Relaxed structures from a DFT study of the gas-phase ligand exchange InF3 + Si2H6 → InHF2 + SiH3SiH2F

They can include metastable forms and fragments. Learned potentials proposed many of the starting structures.

The products' complex (3 F, 6 H, 1 In and 2 Si atoms, singlet), relaxed in ωB97X-D3(BJ):
12
pbc="F F F"
In 0.53 -1.056 2.059
F 1.597 0.074 0.376
F 0.293 -2.689 1.033
F -0.909 0.155 1.442
Si -1.189 0.042 -1.411
H -1.165 -1.379 -0.996
H -1.169 0.115 -2.9
H -2.391 0.752 -0.919
Si 0.734 1.101 -0.634
H 0.521 2.33 0.16
H 1.744 1.378 -1.687
H 1.404 -0.822 3.476

The reactants' complex (3 F, 6 H, 1 In and 2 Si atoms, singlet), relaxed in ωB97X-D3(BJ):
12
pbc="F F F"
In 1.641 0.735 1.056
F 1.871 1.84 2.623
F 0.896 1.592 -0.538
F 2.715 -0.853 0.802
Si -0.52 -0.705 -1.616
H -1.289 -1.904 -2.042
H -0.758 0.403 -2.566
H 0.914 -1.062 -1.511
Si -1.298 -0.1 0.501
H -0.132 -0.13 1.509
H -2.195 -1.084 1.154
H -1.845 1.267 0.63
